Relaxed surfaces of CuBaSF (P4/nmm)

Miller indices refer to the conventional cell with roughly a = 4.1 Å, c = 8.9 Å. A slab's termination, or an adsorbate's site, needn't be the most stable one. Unless it was free, the lattice is the bulk crystal's, which may come from another functional.

A (102) slab (8 Ba, 8 Cu, 8 F and 8 S atoms), relaxed in r2SCAN+rVV10:
32
Lattice="4.0695 0 0 0 12.1463 0 0 0 26.3726" pbc="T T F"
F 1.017 3.987 7.75
Ba 1.017 1.451 8.357
Cu 1.017 9.966 8.426
S 1.017 7.698 8.621
S 3.052 11.088 8.65
Ba 3.052 5.264 8.814
F 3.052 2.66 9.306
Cu 3.052 8.616 9.482
F 1.017 1.317 10.847
Cu 1.017 7.312 10.936
Ba 1.017 10.879 11.393
S 1.017 5.031 11.553
S 3.052 8.385 11.885
Ba 3.052 2.549 11.984
Cu 3.052 6.052 12.36
F 3.052 12.116 12.403
Cu 1.017 4.606 14.013
F 1.017 10.688 13.97
Ba 1.017 8.109 14.388
S 1.017 2.273 14.487
S 3.052 5.627 14.82
Ba 3.052 11.925 14.98
Cu 3.052 3.346 15.437
F 3.052 9.341 15.525
Cu 1.017 2.042 16.891
F 1.017 7.998 17.067
Ba 1.017 5.394 17.558
S 1.017 11.716 17.723
S 3.052 2.96 17.752
Cu 3.052 0.692 17.947
Ba 3.052 9.207 18.016
F 3.052 6.671 18.622

A (101) slab (6 Ba, 6 Cu, 6 F and 6 S atoms), relaxed in r2SCAN+rVV10:
24
Lattice="4.0695 0 0 0 9.8919 0 0 0 26.1428" pbc="T T F"
S 1.017 6.926 8.145
F 1.017 2.853 8.253
Ba 3.052 4.293 8.874
Cu 3.052 7.465 9.004
Ba 1.017 0.455 9.518
F 3.052 1.931 10.05
Cu 1.017 6.812 10.46
S 3.052 8.374 11.097
S 1.017 4.89 11.636
F 1.017 1.121 11.99
Cu 3.052 6.195 12.059
Ba 3.052 2.593 12.665
Ba 1.017 8.82 13.477
Cu 1.017 5.217 14.084
F 3.052 0.4 14.153
S 3.052 6.523 14.507
S 1.017 3.039 15.046
Cu 3.052 4.601 15.683
F 1.017 9.482 16.093
Ba 3.052 1.066 16.625
Cu 1.017 3.948 17.139
Ba 1.017 7.119 17.269
F 3.052 8.56 17.889
S 3.052 4.487 17.998

A (100) slab (6 Ba, 6 Cu, 6 F and 6 S atoms), relaxed in r2SCAN+rVV10 with the first 8 atoms held:
24
Lattice="4.0695 0 0 0 9.016 0 0 0 25.9738" pbc="T T F"
Cu 1.017 0 11.97
Ba 3.052 2.89 11.97
F 1.017 4.508 11.97
S 3.052 7.716 11.97
Cu 3.052 0 14.004
S 1.017 1.3 14.004
F 3.052 4.508 14.004
Ba 1.017 6.126 14.004
F 1.017 4.027 7.634
Ba 3.052 2.574 7.894
S 3.052 8.05 7.887
Cu 1.017 8.846 8.471
F 3.052 4.38 9.737
Ba 1.017 5.919 9.671
S 1.017 1.493 10.055
Cu 3.052 8.846 10.054
Cu 1.017 0.17 15.919
S 3.052 7.523 15.919
F 1.017 4.636 16.237
Ba 3.052 3.097 16.302
Cu 3.052 0.17 17.503
S 1.017 0.966 18.087
Ba 1.017 6.442 18.08
F 3.052 4.989 18.34

A (112) slab (10 Ba, 10 Cu, 10 F and 10 S atoms), relaxed in r2SCAN+rVV10:
40
Lattice="5.7552 0 0 0 10.6963 0 0 0 26.5286" pbc="T T F"
S 0 9.26 7.99
Ba 2.878 4.475 8.157
F 1.53 2.39 8.275
F 4.225 2.39 8.275
Ba 2.878 0.167 8.538
S 0 5.602 8.923
Cu 1.259 7.614 8.88
Cu 4.496 7.614 8.88
Ba 0 2.742 10.289
S 2.878 7.81 10.4
F 1.497 0.682 10.718
F 4.258 0.682 10.718
Cu 1.323 5.961 10.954
Cu 4.432 5.961 10.954
Ba 0 9.349 11.237
S 2.878 4.183 11.342
Ba 2.878 1.319 12.846
S 0 6.413 12.869
Cu 1.404 4.503 13.264
Cu 4.351 4.503 13.264
F 1.488 9.851 13.264
F 4.267 9.851 13.264
S 0 2.593 13.66
Ba 2.878 7.687 13.682
S 2.878 4.823 15.187
Ba 0 10.353 15.291
Cu 1.323 3.045 15.575
Cu 4.432 3.045 15.575
F 1.497 8.324 15.811
F 4.258 8.324 15.811
S 2.878 1.196 16.129
Ba 0 6.264 16.239
Cu 1.259 1.392 17.649
Cu 4.496 1.392 17.649
S 0 3.405 17.606
Ba 2.878 8.839 17.99
F 1.53 6.616 18.254
F 4.225 6.616 18.254
Ba 2.878 4.531 18.371
S 0 10.443 18.539

A (111) slab (16 Ba, 16 Cu, 16 F and 16 S atoms), relaxed in r2SCAN+rVV10 with the first 24 atoms held:
64
Lattice="9.8919 0 0 -3.3484 11.0126 0 0 0 26.7654" pbc="T T F"
S 4.94 4.51 11.617
S 3.266 10.016 11.617
F 2.016 2.117 12.012
F 1.179 4.87 12.012
F 0.342 7.623 12.012
F -0.495 10.376 12.012
S 8.147 2.477 12.407
S 6.473 7.983 12.407
Ba 0.541 0.164 12.891
Ba -1.133 5.671 12.891
Cu 6.962 0.613 13.383
Cu 6.125 3.366 13.383
Cu 5.288 6.119 13.383
Cu 4.451 8.872 13.383
Ba 2.654 3.815 13.875
Ba 0.98 9.321 13.875
S 4.94 1.502 14.358
S 3.266 7.008 14.358
F 1.179 1.862 14.753
F 0.342 4.615 14.753
F -0.495 7.369 14.753
F -1.332 10.122 14.753
S 6.473 4.976 15.149
S 4.799 10.482 15.149
S 6.546 1.951 7.78
Ba 4.489 4.536 8.401
Ba 2.818 9.72 8.413
Cu 8.334 1.149 8.619
Cu 7.571 3.617 8.634
S 4.923 7.532 8.96
F 2.213 5.149 9.139
F 3.128 2.572 9.176
F 1.259 7.945 9.163
F 0.583 10.578 9.196
S 9.823 0.044 9.701
S 8.141 5.406 9.683
Ba 0.79 3.245 10.035
Ba -1.016 8.714 10.006
Cu 6.19 6.481 10.607
Cu 5.396 9.102 10.603
Cu 7.968 0.697 11.004
Ba 4.319 1.301 11.021
Cu 7.004 3.848 11.012
Ba 2.637 6.826 11.051
Ba 8.776 2.66 15.714
Ba 7.094 8.184 15.744
Cu 4.409 5.637 15.754
Cu 3.444 8.789 15.762
Cu 6.017 0.383 16.162
Cu 5.222 3.004 16.159
Ba 0.731 6.24 16.73
Ba 2.537 0.771 16.76
S 3.271 4.079 17.083
S 1.59 9.441 17.064
F 0.261 1.541 17.602
F -0.692 4.336 17.626
F -1.608 6.914 17.589
F -2.411 9.92 17.57
S 6.489 1.953 17.805
Cu 3.841 5.869 18.132
Cu 3.079 8.337 18.146
Ba 6.923 4.95 18.365
Ba 5.246 10.778 18.352
S 4.867 7.535 18.986
